Relaxed surfaces of HfScAlSi2 (Imm2)

Miller indices refer to the conventional cell with roughly a = 3.9 Å, b = 5.6 Å, c = 7.9 Å. A slab's termination, or an adsorbate's site, needn't be the most stable one. Unless it was free, the lattice is the bulk crystal's, which may come from another functional.

A (121) slab (6 Al, 6 Hf, 6 Sc and 12 Si atoms), relaxed in r2SCAN with the first 10 atoms held:
30
Lattice="5.1997 0 0 -0.647 7.506 0 0 0 26.768" pbc="T T F"
Hf 0.607 4.342 11.843
Si 0.698 1.558 12.131
Al 1.633 7.121 12.297
Si 3.205 5.171 12.466
Sc 3.299 2.389 12.753
Hf 4.378 7.189 14.015
Si 4.469 4.404 14.303
Al 0.851 2.461 14.469
Si 2.423 0.511 14.638
Sc 1.87 5.235 14.925
Si 2.971 3.452 7.71
Hf 2.925 6.132 7.784
Al 4.528 1.366 8.002
Si 0.307 6.97 7.965
Sc 0.407 4.206 8.481
Hf 2.062 1.487 9.628
Si 1.463 6.23 9.975
Al 3.086 4.273 10.096
Si 4.669 2.312 10.297
Sc 4.11 7.045 10.599
Hf 3.554 2.54 16.155
Si 3.017 7.262 16.455
Al 4.605 5.302 16.666
Si 0.99 3.312 16.825
Sc 1.072 0.568 17.179
Hf 2.093 5.358 18.214
Al 3.72 0.634 18.77
Si 2.194 2.633 18.787
Si -0.485 6.121 19.044
Sc 4.75 3.424 19.102

A (011) slab (3 Al, 3 Hf, 3 Sc and 6 Si atoms), relaxed in r2SCAN with the first 5 atoms held:
15
Lattice="3.855 0 0 1.9275 4.8293 0 0 0 27.3472" pbc="T T F"
Al 1.927 3.217 12.053
Hf 1.927 0.261 13.377
Si 3.855 2.293 13.37
Si 3.855 0.932 15.295
Sc 1.927 2.961 15.285
Al 3.855 1.654 7.644
Si 1.927 0.575 8.68
Hf 1.927 3.41 8.932
Sc 3.855 1.314 10.746
Si 3.855 4.143 10.737
Al 1.927 0.014 16.63
Hf 3.855 1.942 17.895
Si 1.927 3.927 17.967
Sc 3.855 4.633 19.776
Si 1.927 2.585 19.889

A (110) slab (10 Al, 10 Hf, 10 Sc and 20 Si atoms), relaxed in r2SCAN:
50
Lattice="6.7781 0 0 0 7.8871 0 0 0 30.8539" pbc="T T F"
Al 2.526 3.957 7.607
Si 6.764 3.954 8.123
Si 3.219 7.88 8.17
Sc 4.646 2.303 9.023
Hf 4.6 5.585 9.109
Sc 1.308 6.231 9.149
Hf 1.343 1.667 9.196
Si 5.976 0.015 9.838
Si 2.582 3.944 10.057
Al 3.524 0.011 10.618
Al 0.153 3.938 10.652
Si 4.515 3.934 11.345
Si 1.067 7.885 11.338
Sc 5.798 6.253 12.227
Hf 5.811 1.643 12.26
Sc 2.408 2.3 12.271
Hf 2.411 5.593 12.277
Si 3.724 0.003 13.156
Si 0.327 3.949 13.172
Al 1.3 0.005 13.836
Al 4.692 3.948 13.843
Si 2.265 3.946 14.516
Si 5.654 7.886 14.504
Hf 3.594 1.657 15.432
Sc 0.198 2.295 15.419
Hf 0.196 5.601 15.422
Sc 3.592 6.238 15.435
Si 1.525 0.002 16.338
Si 4.914 3.942 16.35
Al 5.876 0.005 17.011
Al 2.49 3.948 17.018
Si 3.463 0.005 17.682
Si 0.067 3.946 17.698
Hf 1.379 1.649 18.577
Sc 4.77 2.309 18.626
Hf 4.757 5.587 18.594
Sc 1.383 6.243 18.583
Si 2.723 3.941 19.516
Si 6.053 7.877 19.509
Al 0.266 3.955 20.236
Al 3.637 7.881 20.202
Si 1.208 0.001 20.797
Si 4.592 3.958 21.016
Hf 5.968 1.641 21.745
Sc 2.482 2.287 21.705
Hf 2.447 5.611 21.658
Sc 5.923 6.247 21.831
Si 3.804 0.011 22.731
Si 0.571 3.937 22.684
Al 1.264 0.014 23.247

A (010) slab (6 Al, 6 Hf, 6 Sc and 12 Si atoms), relaxed in r2SCAN:
30
Lattice="3.855 0 0 0 7.8871 0 0 0 31.2948" pbc="T T F"
Si 0 7.809 7.549
Sc 1.927 1.662 8.615
Al 0 3.982 8.717
Hf 1.927 6.262 8.788
Si 0 0.04 9.867
Si 1.927 3.928 10.277
Hf 0 2.289 11.489
Sc 0 5.592 11.479
Al 1.927 7.883 11.45
Si 1.927 3.941 12.642
Si 0 7.878 13.085
Al 0 3.927 14.245
Sc 1.927 1.642 14.252
Hf 1.927 6.221 14.267
Si 0 7.88 15.429
Si 1.927 3.937 15.866
Hf 0 2.277 17.028
Sc 0 5.586 17.043
Al 1.927 7.871 17.05
Si 1.927 3.935 18.21
Si 0 7.884 18.653
Sc 1.927 1.648 19.815
Al 0 3.939 19.845
Hf 1.927 6.233 19.806
Si 0 7.871 21.018
Si 1.927 3.984 21.428
Hf 0 2.319 22.507
Al 1.927 0.039 22.577
Sc 0 5.606 22.68
Si 1.927 3.865 23.746

A (112) slab (6 Al, 6 Hf, 6 Sc and 12 Si atoms), relaxed in r2SCAN with the first 10 atoms held:
30
Lattice="5.1997 0 0 -1.5597 6.5962 0 0 0 28.4002" pbc="T T F"
Si 3.721 4.026 12.442
Sc 2.387 1.588 12.764
Al 3.578 6.478 12.961
Hf 1.123 4.771 13.163
Si -0.215 2.333 13.487
Si 1.51 0.021 14.913
Sc 3.816 4.179 15.235
Al 1.367 2.473 15.432
Hf 4.112 0.766 15.634
Si 1.214 4.923 15.958
Si -0.752 5.418 7.408
Sc 3.303 2.974 7.861
Al 0.713 1.203 7.959
Hf 1.955 6.179 8.322
Si 0.647 3.753 8.389
Si 2.285 1.444 9.96
Sc -0.58 5.565 10.277
Al 2.128 3.907 10.448
Hf -0.295 2.175 10.706
Si 1.994 6.352 11.024
Si 2.932 2.566 17.4
Sc 1.586 0.144 17.731
Al 2.817 5.024 17.919
Hf 0.326 3.368 18.105
Si 4.22 0.887 18.432
Si -0.926 5.104 20.055
Sc 3.002 2.661 20.2
Hf 1.66 5.859 20.379
Al 0.506 1.052 20.528
Si 0.527 3.49 20.955

A (031) slab (6 Al, 6 Hf, 6 Sc and 12 Si atoms), relaxed in r2SCAN with the first 13 atoms held:
30
Lattice="3.855 0 0 1.9275 12.1547 0 0 0 26.3384" pbc="T T F"
Si 1.927 2.829 11.118
Al 3.855 10.869 11.359
Si 3.855 6.766 11.603
Hf 3.855 0.948 11.885
Sc 3.855 4.166 12.643
Si 1.927 10.506 12.926
Al 1.927 6.391 13.168
Si 1.927 2.288 13.412
Hf 3.855 8.625 13.694
Sc 3.855 11.843 14.452
Si 3.855 6.028 14.735
Al 3.855 1.914 14.977
Si 1.927 9.965 15.221
Si 1.927 11.71 7.542
Al 1.927 7.804 7.892
Hf 3.855 9.904 8.377
Sc 1.927 0.98 8.986
Si 3.855 7.163 9.23
Al 3.855 3.227 9.597
Si 1.927 11.267 9.814
Hf 1.927 5.415 10.166
Sc 1.927 8.62 10.863
Hf 1.927 4.177 15.44
Sc 1.927 7.383 16.284
Si 1.927 1.592 16.526
Al 3.855 9.666 16.762
Si 3.855 5.466 17.012
Hf 1.927 11.908 17.211
Sc 3.855 2.888 17.986
Si 1.927 1.055 18.782
